Relaxed surfaces of Ta2Mn3Ir (P63/mmc)

Miller indices refer to the conventional cell with roughly a = 5.0 Å, c = 8.3 Å. A slab's termination, or an adsorbate's site, needn't be the most stable one. Unless it was free, the lattice is the bulk crystal's, which may come from another functional.

A (10-10) slab (8 Ir, 24 Mn and 16 Ta atoms), relaxed in RPBE:
48
Lattice="4.8832 0 0 0 8.2545 0 0 0 30.5541" pbc="T T F"
Mn 2.442 6.191 7.271
Ta 0 4.717 7.823
Ta 0 7.664 7.823
Mn 1.125 2.064 8.226
Mn 3.759 2.064 8.226
Ir 2.442 0.014 8.872
Ir 2.442 4.114 8.872
Mn 1.207 6.191 9.7
Mn 3.677 6.191 9.7
Ta 0 0.585 10.417
Mn 2.442 2.064 10.408
Ta 0 3.543 10.417
Mn 0 6.191 11.667
Ta 2.442 4.706 11.759
Ta 2.442 7.676 11.759
Mn 1.293 2.064 12.417
Mn 3.591 2.064 12.417
Ir 0 4.13 13.19
Ir 0 8.252 13.19
Mn 1.28 6.191 13.933
Mn 3.603 6.191 13.933
Ta 2.442 0.579 14.544
Ta 2.442 3.548 14.544
Mn 0 2.064 14.676
Mn 2.442 6.191 15.878
Ta 0 4.707 16.011
Ta 0 7.675 16.011
Mn 1.162 2.064 16.621
Mn 3.721 2.064 16.621
Ir 2.442 0.002 17.364
Ir 2.442 4.125 17.364
Mn 1.149 6.191 18.138
Mn 3.734 6.191 18.138
Ta 0 0.579 18.795
Ta 0 3.549 18.795
Mn 2.442 2.064 18.887
Ta 2.442 4.712 20.137
Mn 0 6.191 20.146
Ta 2.442 7.67 20.137
Mn 1.235 2.064 20.855
Mn 3.648 2.064 20.855
Ir 0 4.141 21.682
Ir 0 8.241 21.682
Mn 1.317 6.191 22.329
Mn 3.566 6.191 22.329
Ta 2.442 0.59 22.732
Ta 2.442 3.537 22.732
Mn 0 2.064 23.284

A (10-10) slab with H added as an adsorbate (1 H, 16 Ir, 48 Mn and 32 Ta atoms, net moment 0.4 μB), relaxed in RPBE with the first 48 atoms held:
97
Lattice="4.8832 8.2545 0 -4.8832 8.2545 0 0 0 30.5541" pbc="T T F"
Mn -2.442 6.191 6.021
Mn 2.442 6.191 6.021
Ta 0 4.717 6.573
Ta 0 7.664 6.573
Ta 0 12.972 6.573
Ta 0 15.919 6.573
Mn -1.125 2.064 6.976
Mn 1.125 2.064 6.976
Mn -1.125 10.318 6.976
Mn 1.125 10.318 6.976
Ir -2.442 8.268 7.622
Ir 2.442 8.268 7.622
Ir -2.442 12.368 7.622
Ir 2.442 12.368 7.622
Mn -1.207 6.191 8.45
Mn 1.207 6.191 8.45
Mn -1.207 14.445 8.45
Mn 1.207 14.445 8.45
Ta 0 0.585 9.167
Ta 0 3.543 9.167
Ta 0 8.839 9.167
Mn -2.442 10.318 9.158
Mn 2.442 10.318 9.158
Ta 0 11.797 9.167
Mn 0 6.191 10.417
Mn 0 14.445 10.417
Ta -2.442 4.706 10.509
Ta 2.442 4.706 10.509
Ta -2.442 7.676 10.509
Ta 2.442 7.676 10.509
Mn -3.591 10.318 11.167
Mn -1.293 10.318 11.167
Mn 1.293 10.318 11.167
Mn 3.591 10.318 11.167
Ir 0 4.13 11.94
Ir 0 8.252 11.94
Ir 0 12.384 11.94
Ir 0 16.507 11.94
Mn -3.603 6.191 12.683
Mn -1.28 6.191 12.683
Mn 1.28 6.191 12.683
Mn 3.603 6.191 12.683
Ta -2.442 8.834 13.294
Ta 2.442 8.834 13.294
Ta -2.442 11.802 13.294
Ta 2.442 11.802 13.294
Mn 0 2.064 13.426
Mn 0 10.318 13.426
Mn -2.441 6.19 14.63
Mn 2.442 6.191 14.63
Ta -0.001 4.706 14.76
Ta 0.002 7.676 14.761
Ta 0.002 12.96 14.761
Ta -0.001 15.93 14.76
Mn -1.158 2.064 15.373
Mn 1.159 2.064 15.375
Mn -1.161 10.318 15.373
Mn 1.16 10.318 15.373
Ir -2.441 8.258 16.11
Ir 2.442 8.258 16.114
Ir -2.441 12.378 16.11
Ir 2.442 12.378 16.114
Mn -1.146 6.193 16.884
Mn 1.147 6.19 16.884
Mn -1.146 14.443 16.884
Mn 1.147 14.446 16.884
Ta 0.004 0.574 17.546
Ta 0.004 3.553 17.546
Ta 0 8.835 17.549
Ta 0 11.801 17.549
Mn -2.441 10.318 17.643
Mn 2.444 10.318 17.64
Ta -2.444 4.718 18.88
Ta 2.443 4.709 18.883
Mn -0.003 6.193 18.895
Ta -2.441 7.673 18.883
Ta 2.439 7.664 18.88
Mn -0.003 14.443 18.895
Mn -3.649 10.318 19.589
Mn -1.241 10.318 19.615
Mn 1.238 10.318 19.608
Mn 3.653 10.318 19.6
Ir -0.003 4.139 20.426
Ir -0.005 8.239 20.437
Ir -0.005 12.397 20.437
Ir -0.003 16.497 20.426
Mn -3.563 6.202 21.072
Mn -1.314 6.191 21.08
Mn 1.321 6.18 21.072
Mn 3.569 6.19 21.08
Ta -2.437 8.848 21.513
Ta 2.444 8.841 21.477
Ta -2.437 11.788 21.513
Ta 2.444 11.796 21.477
Mn -0.037 2.064 22.026
Mn 0.041 10.318 22.034
H -3.109 10.318 22.76

A (10-10) slab with H added as an adsorbate (1 H, 16 Ir, 48 Mn and 32 Ta atoms, net moment 0.1 μB), relaxed in RPBE with the first 48 atoms held:
97
Lattice="4.8832 8.2545 0 -4.8832 8.2545 0 0 0 30.5541" pbc="T T F"
Mn -2.442 6.191 6.021
Mn 2.442 6.191 6.021
Ta 0 4.717 6.573
Ta 0 7.664 6.573
Ta 0 12.972 6.573
Ta 0 15.919 6.573
Mn -1.125 2.064 6.976
Mn 1.125 2.064 6.976
Mn -1.125 10.318 6.976
Mn 1.125 10.318 6.976
Ir -2.442 8.268 7.622
Ir 2.442 8.268 7.622
Ir -2.442 12.368 7.622
Ir 2.442 12.368 7.622
Mn -1.207 6.191 8.45
Mn 1.207 6.191 8.45
Mn -1.207 14.445 8.45
Mn 1.207 14.445 8.45
Ta 0 0.585 9.167
Ta 0 3.543 9.167
Ta 0 8.839 9.167
Mn -2.442 10.318 9.158
Mn 2.442 10.318 9.158
Ta 0 11.797 9.167
Mn 0 6.191 10.417
Mn 0 14.445 10.417
Ta -2.442 4.706 10.509
Ta 2.442 4.706 10.509
Ta -2.442 7.676 10.509
Ta 2.442 7.676 10.509
Mn -3.591 10.318 11.167
Mn -1.293 10.318 11.167
Mn 1.293 10.318 11.167
Mn 3.591 10.318 11.167
Ir 0 4.13 11.94
Ir 0 8.252 11.94
Ir 0 12.384 11.94
Ir 0 16.507 11.94
Mn -3.603 6.191 12.683
Mn -1.28 6.191 12.683
Mn 1.28 6.191 12.683
Mn 3.603 6.191 12.683
Ta -2.442 8.834 13.294
Ta 2.442 8.834 13.294
Ta -2.442 11.802 13.294
Ta 2.442 11.802 13.294
Mn 0 2.064 13.426
Mn 0 10.318 13.426
Mn -2.442 6.193 14.633
Mn 2.442 6.193 14.636
Ta 0.001 4.708 14.757
Ta 0.001 7.678 14.757
Ta -0.001 12.962 14.757
Ta -0.001 15.933 14.757
Mn -1.158 2.069 15.37
Mn 1.158 2.06 15.37
Mn -1.158 10.314 15.37
Mn 1.158 10.323 15.37
Ir -2.442 4.131 16.115
Ir -2.442 8.253 16.118
Ir 2.442 8.263 16.113
Ir -2.442 12.376 16.109
Mn -1.136 6.192 16.892
Mn 1.141 6.194 16.88
Mn -1.141 14.448 16.88
Mn 1.136 14.446 16.892
Ta 0.006 0.583 17.546
Ta -0.004 3.549 17.543
Ta -0.006 8.837 17.546
Ta 0.004 11.804 17.543
Mn -2.442 10.314 17.638
Mn 2.442 10.328 17.64
Ta -2.442 4.717 18.894
Ta 2.442 4.713 18.855
Mn -0.031 6.194 18.913
Ta -2.442 7.66 18.898
Ta 2.442 7.68 18.859
Mn 0.031 14.448 18.913
Mn -3.648 10.322 19.602
Mn -1.235 10.322 19.602
Mn 1.24 10.32 19.604
Mn 3.643 10.32 19.604
Ir 0.016 4.142 20.414
Ir 0.013 8.243 20.428
Ir 4.87 8.243 20.428
Ir -0.016 12.396 20.414
Mn 1.373 6.191 21.002
Mn 3.51 6.191 21.002
Mn -3.636 6.199 21.181
Mn -1.247 6.199 21.181
Ta -2.442 8.854 21.468
Ta 2.442 8.854 21.473
Ta -2.442 11.799 21.473
Ta 2.442 11.824 21.492
Mn -0.007 2.073 22.025
Mn 0.007 10.327 22.025
H -2.442 5.499 22.34

A (10-10) slab with H added as an adsorbate (1 H, 16 Ir, 48 Mn and 32 Ta atoms, net moment 0.7 μB), relaxed in RPBE with the first 48 atoms held:
97
Lattice="4.8832 8.2545 0 -4.8832 8.2545 0 0 0 30.5541" pbc="T T F"
Mn -2.442 6.191 6.021
Mn 2.442 6.191 6.021
Ta 0 4.717 6.573
Ta 0 7.664 6.573
Ta 0 12.972 6.573
Ta 0 15.919 6.573
Mn -1.125 2.064 6.976
Mn 1.125 2.064 6.976
Mn -1.125 10.318 6.976
Mn 1.125 10.318 6.976
Ir -2.442 8.268 7.622
Ir 2.442 8.268 7.622
Ir -2.442 12.368 7.622
Ir 2.442 12.368 7.622
Mn -1.207 6.191 8.45
Mn 1.207 6.191 8.45
Mn -1.207 14.445 8.45
Mn 1.207 14.445 8.45
Ta 0 0.585 9.167
Ta 0 3.543 9.167
Ta 0 8.839 9.167
Mn -2.442 10.318 9.158
Mn 2.442 10.318 9.158
Ta 0 11.797 9.167
Mn 0 6.191 10.417
Mn 0 14.445 10.417
Ta -2.442 4.706 10.509
Ta 2.442 4.706 10.509
Ta -2.442 7.676 10.509
Ta 2.442 7.676 10.509
Mn -3.591 10.318 11.167
Mn -1.293 10.318 11.167
Mn 1.293 10.318 11.167
Mn 3.591 10.318 11.167
Ir 0 4.13 11.94
Ir 0 8.252 11.94
Ir 0 12.384 11.94
Ir 0 16.507 11.94
Mn -3.603 6.191 12.683
Mn -1.28 6.191 12.683
Mn 1.28 6.191 12.683
Mn 3.603 6.191 12.683
Ta -2.442 8.834 13.294
Ta 2.442 8.834 13.294
Ta -2.442 11.802 13.294
Ta 2.442 11.802 13.294
Mn 0 2.064 13.426
Mn 0 10.318 13.426
Mn -2.442 6.19 14.628
Mn 2.442 6.191 14.628
Ta -0.002 4.706 14.759
Ta 0.002 7.675 14.759
Ta 0.002 12.961 14.759
Ta -0.002 15.93 14.759
Mn -1.156 2.064 15.372
Mn 1.158 2.064 15.375
Mn -1.158 10.318 15.375
Mn 1.156 10.318 15.372
Ir -2.442 8.259 16.11
Ir 2.442 8.259 16.113
Ir -2.442 12.377 16.11
Ir 2.442 12.377 16.113
Mn -1.142 6.191 16.882
Mn 1.142 6.19 16.882
Mn -1.142 14.445 16.882
Mn 1.142 14.446 16.882
Ta 0.003 0.578 17.547
Ta 0.003 3.55 17.547
Ta -0.003 8.832 17.547
Ta -0.003 11.804 17.547
Mn 2.442 10.318 17.643
Mn -2.442 10.318 17.653
Ta -2.442 4.717 18.879
Ta 2.442 4.713 18.877
Mn 0 6.191 18.895
Ta -2.442 7.668 18.877
Ta 2.442 7.664 18.879
Mn 0 14.445 18.895
Mn -3.644 10.318 19.612
Mn -1.239 10.318 19.612
Mn 1.236 10.318 19.601
Mn 3.648 10.318 19.601
Ir 0.002 4.139 20.434
Ir -0.002 8.242 20.434
Ir -0.002 12.394 20.434
Ir 0.002 16.497 20.434
Mn -3.565 6.197 21.074
Mn -1.318 6.197 21.074
Mn 1.318 6.185 21.074
Mn 3.565 6.185 21.074
Ta -2.442 8.838 21.513
Ta 2.442 8.837 21.476
Ta -2.442 11.799 21.513
Ta 2.442 11.799 21.476
Mn -0.048 2.064 22.037
Mn 0.048 10.318 22.037
H -2.442 10.318 22.84

A (10-10) slab with S added as an adsorbate (16 Ir, 48 Mn, 1 S and 32 Ta atoms, net moment 0.1 μB), relaxed in RPBE with the first 48 atoms held:
97
Lattice="4.8832 8.2545 0 -4.8832 8.2545 0 0 0 30.5541" pbc="T T F"
Mn -2.442 6.191 6.021
Mn 2.442 6.191 6.021
Ta 0 4.717 6.573
Ta 0 7.664 6.573
Ta 0 12.972 6.573
Ta 0 15.919 6.573
Mn -1.125 2.064 6.976
Mn 1.125 2.064 6.976
Mn -1.125 10.318 6.976
Mn 1.125 10.318 6.976
Ir -2.442 8.268 7.622
Ir 2.442 8.268 7.622
Ir -2.442 12.368 7.622
Ir 2.442 12.368 7.622
Mn -1.207 6.191 8.45
Mn 1.207 6.191 8.45
Mn -1.207 14.445 8.45
Mn 1.207 14.445 8.45
Ta 0 0.585 9.167
Ta 0 3.543 9.167
Ta 0 8.839 9.167
Mn -2.442 10.318 9.158
Mn 2.442 10.318 9.158
Ta 0 11.797 9.167
Mn 0 6.191 10.417
Mn 0 14.445 10.417
Ta -2.442 4.706 10.509
Ta 2.442 4.706 10.509
Ta -2.442 7.676 10.509
Ta 2.442 7.676 10.509
Mn -3.591 10.318 11.167
Mn -1.293 10.318 11.167
Mn 1.293 10.318 11.167
Mn 3.591 10.318 11.167
Ir 0 4.13 11.94
Ir 0 8.252 11.94
Ir 0 12.384 11.94
Ir 0 16.507 11.94
Mn -3.603 6.191 12.683
Mn -1.28 6.191 12.683
Mn 1.28 6.191 12.683
Mn 3.603 6.191 12.683
Ta -2.442 8.834 13.294
Ta 2.442 8.834 13.294
Ta -2.442 11.802 13.294
Ta 2.442 11.802 13.294
Mn 0 2.064 13.426
Mn 0 10.318 13.426
Mn -2.442 6.191 14.63
Mn 2.442 6.191 14.63
Ta -0.001 4.705 14.759
Ta 0.001 7.677 14.759
Ta 0.001 12.959 14.759
Ta -0.001 15.932 14.759
Mn -1.165 2.064 15.376
Mn 1.165 2.064 15.376
Mn -1.165 10.318 15.376
Mn 1.165 10.318 15.376
Ir -2.442 8.259 16.112
Ir 2.442 8.258 16.114
Ir -2.442 12.377 16.112
Ir 2.442 12.378 16.114
Mn -1.141 6.193 16.879
Mn 1.141 6.189 16.879
Mn -1.141 14.444 16.879
Mn 1.141 14.447 16.879
Ta 0 0.582 17.548
Ta 0 3.545 17.548
Ta 0 8.837 17.548
Ta 0 11.799 17.548
Mn -2.442 10.318 17.659
Mn 2.442 10.318 17.655
Ta -2.442 4.712 18.873
Ta 2.442 4.721 18.868
Mn 0 6.191 18.9
Ta -2.442 7.661 18.868
Ta 2.442 7.67 18.873
Mn 0 14.445 18.9
Mn -3.632 10.318 19.62
Mn -1.251 10.318 19.62
Mn 1.228 10.318 19.632
Mn 3.655 10.318 19.632
Ir 0.007 4.134 20.428
Ir -4.876 8.248 20.428
Ir -0.007 8.248 20.428
Ir -0.007 12.388 20.428
Mn -3.568 6.186 21.064
Mn -1.315 6.186 21.064
Mn 1.315 6.195 21.064
Mn 3.568 6.195 21.064
Ta -2.442 8.789 21.526
Ta 2.442 8.834 21.475
Ta -2.442 11.848 21.526
Ta 2.442 11.802 21.475
Mn 0.008 2.064 22.098
Mn -0.008 10.318 22.098
S -2.442 10.318 23.451

A (10-10) slab with S added as an adsorbate (16 Ir, 48 Mn, 1 S and 32 Ta atoms), relaxed in RPBE with the first 48 atoms held:
97
Lattice="4.8832 8.2545 0 -4.8832 8.2545 0 0 0 30.5541" pbc="T T F"
Mn -2.442 6.191 6.021
Mn 2.442 6.191 6.021
Ta 0 4.717 6.573
Ta 0 7.664 6.573
Ta 0 12.972 6.573
Ta 0 15.919 6.573
Mn -1.125 2.064 6.976
Mn 1.125 2.064 6.976
Mn -1.125 10.318 6.976
Mn 1.125 10.318 6.976
Ir -2.442 8.268 7.622
Ir 2.442 8.268 7.622
Ir -2.442 12.368 7.622
Ir 2.442 12.368 7.622
Mn -1.207 6.191 8.45
Mn 1.207 6.191 8.45
Mn -1.207 14.445 8.45
Mn 1.207 14.445 8.45
Ta 0 0.585 9.167
Ta 0 3.543 9.167
Ta 0 8.839 9.167
Mn -2.442 10.318 9.158
Mn 2.442 10.318 9.158
Ta 0 11.797 9.167
Mn 0 6.191 10.417
Mn 0 14.445 10.417
Ta -2.442 4.706 10.509
Ta 2.442 4.706 10.509
Ta -2.442 7.676 10.509
Ta 2.442 7.676 10.509
Mn -3.591 10.318 11.167
Mn -1.293 10.318 11.167
Mn 1.293 10.318 11.167
Mn 3.591 10.318 11.167
Ir 0 4.13 11.94
Ir 0 8.252 11.94
Ir 0 12.384 11.94
Ir 0 16.507 11.94
Mn -3.603 6.191 12.683
Mn -1.28 6.191 12.683
Mn 1.28 6.191 12.683
Mn 3.603 6.191 12.683
Ta -2.442 8.834 13.294
Ta 2.442 8.834 13.294
Ta -2.442 11.802 13.294
Ta 2.442 11.802 13.294
Mn 0 2.064 13.426
Mn 0 10.318 13.426
Mn -2.442 6.192 14.628
Mn 2.441 6.19 14.628
Ta -0.001 4.704 14.759
Ta 0.001 7.676 14.758
Ta 0.001 12.96 14.758
Ta -0.001 15.932 14.759
Mn -1.163 2.064 15.373
Mn 1.165 2.064 15.377
Mn -1.164 10.318 15.375
Mn 1.165 10.318 15.376
Ir -2.442 8.259 16.113
Ir 2.442 8.258 16.113
Ir -2.442 12.377 16.113
Ir 2.442 12.378 16.113
Mn -1.14 6.192 16.879
Mn 1.145 6.189 16.877
Mn -1.14 14.444 16.879
Mn 1.145 14.447 16.877
Ta -0.004 0.582 17.548
Ta -0.004 3.546 17.548
Ta -0.003 8.837 17.545
Ta -0.003 11.8 17.545
Mn 2.442 10.318 17.65
Mn -2.438 10.318 17.659
Ta -2.449 4.714 18.872
Ta 2.44 4.718 18.873
Mn -0.003 6.194 18.896
Ta -2.443 7.664 18.873
Ta 2.434 7.668 18.872
Mn -0.003 14.442 18.896
Mn -1.22 2.064 19.63
Mn -3.626 10.318 19.617
Mn -1.244 10.318 19.625
Mn 1.237 10.318 19.618
Ir 0.005 4.136 20.418
Ir -4.878 8.245 20.418
Ir -0.01 8.248 20.434
Ir -0.01 12.388 20.434
Mn -3.567 6.19 21.064
Mn -1.313 6.188 21.065
Mn 1.316 6.192 21.064
Mn 3.57 6.193 21.065
Ta -2.459 8.796 21.537
Ta 2.453 8.833 21.471
Ta -2.459 11.84 21.537
Ta 2.453 11.803 21.471
Mn 0.006 2.064 22.089
Mn 0.036 10.318 22.065
S -2.758 10.318 23.456

A (10-10) slab (16 Ir, 48 Mn and 32 Ta atoms, net moment 0.2 μB), relaxed in RPBE with the first 48 atoms held:
96
Lattice="4.8832 8.2545 0 -4.8832 8.2545 0 0 0 30.5541" pbc="T T F"
Mn -2.442 6.191 6.021
Mn 2.442 6.191 6.021
Ta 0 4.717 6.573
Ta 0 7.664 6.573
Ta 0 12.972 6.573
Ta 0 15.919 6.573
Mn -1.125 2.064 6.976
Mn 1.125 2.064 6.976
Mn -1.125 10.318 6.976
Mn 1.125 10.318 6.976
Ir -2.442 8.268 7.622
Ir 2.442 8.268 7.622
Ir -2.442 12.368 7.622
Ir 2.442 12.368 7.622
Mn -1.207 6.191 8.45
Mn 1.207 6.191 8.45
Mn -1.207 14.445 8.45
Mn 1.207 14.445 8.45
Ta 0 0.585 9.167
Ta 0 3.543 9.167
Ta 0 8.839 9.167
Mn -2.442 10.318 9.158
Mn 2.442 10.318 9.158
Ta 0 11.797 9.167
Mn 0 6.191 10.417
Mn 0 14.445 10.417
Ta -2.442 4.706 10.509
Ta 2.442 4.706 10.509
Ta -2.442 7.676 10.509
Ta 2.442 7.676 10.509
Mn -3.591 10.318 11.167
Mn -1.293 10.318 11.167
Mn 1.293 10.318 11.167
Mn 3.591 10.318 11.167
Ir 0 4.13 11.94
Ir 0 8.252 11.94
Ir 0 12.384 11.94
Ir 0 16.507 11.94
Mn -3.603 6.191 12.683
Mn -1.28 6.191 12.683
Mn 1.28 6.191 12.683
Mn 3.603 6.191 12.683
Ta -2.442 8.834 13.294
Ta 2.442 8.834 13.294
Ta -2.442 11.802 13.294
Ta 2.442 11.802 13.294
Mn 0 2.064 13.426
Mn 0 10.318 13.426
Mn -2.441 6.191 14.632
Mn 2.442 6.191 14.632
Ta 0.001 4.706 14.76
Ta 0 7.675 14.76
Ta 0 12.961 14.76
Ta 0.001 15.93 14.76
Mn -1.158 2.064 15.37
Mn 1.159 2.064 15.37
Mn -1.158 10.318 15.37
Mn 1.159 10.318 15.37
Ir -2.441 4.125 16.113
Ir -2.441 8.257 16.113
Ir 2.442 8.257 16.113
Ir -2.441 12.379 16.113
Mn -1.143 6.191 16.887
Mn 1.145 6.191 16.887
Mn -1.143 14.445 16.887
Mn 1.145 14.445 16.887
Ta 0.001 0.579 17.544
Ta 0.001 3.548 17.544
Ta 0.001 8.833 17.544
Ta 0.001 11.803 17.544
Mn -2.441 10.318 17.635
Mn 2.443 10.318 17.635
Ta -2.44 4.713 18.884
Ta 2.443 4.712 18.884
Mn 0.001 6.191 18.897
Ta -2.44 7.669 18.884
Ta 2.443 7.669 18.884
Mn 0.001 14.445 18.897
Mn -3.646 10.318 19.602
Mn -1.234 10.318 19.602
Mn 1.237 10.318 19.602
Mn 3.649 10.318 19.602
Ir 0.002 4.141 20.431
Ir 0.002 8.241 20.43
Ir 0.002 12.395 20.43
Ir 0.002 16.496 20.431
Mn -3.563 6.191 21.076
Mn -1.316 6.191 21.075
Mn 1.32 6.191 21.076
Mn 3.567 6.191 21.075
Ta -2.439 8.845 21.478
Ta 2.444 8.844 21.478
Ta -2.439 11.791 21.478
Ta 2.444 11.792 21.478
Mn 0.002 2.064 22.032
Mn 0.002 10.318 22.032
